Relaxed crystal structures

Rb3NaTe2 (Ibam), relaxed in HSE06:
{"group": "Ibam", "cell": {"a": 8.592, "b": 16.88, "c": 7.41}, "sites": [["Rb", "4a", 0, 0, 0.25], ["Rb", "8j", 0.1855, 0.319, 0], ["Na", "4b", 0.5, 0, 0.25], ["Te", "8j", 0.2136, 0.6101, 0]]}

Rb3NaTe2 (Pmn21), relaxed in HSE06:
{"group": "Pmn2_1", "cell": {"a": 5.46, "b": 9.014, "c": 10.333}, "sites": [["Rb", "2a", 0, 0.7743, 0.68], ["Rb", "2a", 0, 0.2705, 0.818], ["Rb", "2a", 0, 0.3948, 0.4204], ["Na", "2a", 0, 0.8908, 0.0682], ["Te", "2a", 0, 1.0057, 0.3886], ["Te", "2a", 0, 0.5352, 0.1101]]}

BiRhTe (P213), relaxed in HSE06:
{"group": "P2_13", "cell": {"a": 6.518}, "sites": [["Bi", "4a", 0.119, 0.119, 0.119], ["Rh", "4a", 0.7564, 0.7564, 0.7564], ["Te", "4a", 0.3765, 0.3765, 0.3765]]}

ScInTe3 (R3m), relaxed in HSE06:
{"group": "R3m", "cell": {"a": 4.313, "c": 31.762}, "sites": [["Sc", "3a", 0, 0, 0.7119], ["In", "3a", 0, 0, 0.5172], ["Te", "3a", 0, 0, -0.0008], ["Te", "3a", 0, 0, 0.431], ["Te", "3a", 0, 0, 0.2256]]}

ZrNiSn (F-43m), relaxed in HSE06:
{"group": "F-43m", "cell": {"a": 6.095}, "sites": [["Zr", "4a", 0, 0, 0], ["Ni", "4c", 0.25, 0.25, 0.25], ["Sn", "4b", 0.5, 0.5, 0.5]]}

Sn2Sb2Te5 (P-3m1), relaxed in HSE06:
{"group": "P-3m1", "cell": {"a": 4.368, "c": 18.206}, "sites": [["Sn", "2d", "1/3", "2/3", 0.1047], ["Sb", "2c", 0, 0, 0.3151], ["Te", "1a", 0, 0, 0], ["Te", "2d", "1/3", "2/3", 0.404], ["Te", "2d", "1/3", "2/3", 0.7925]]}
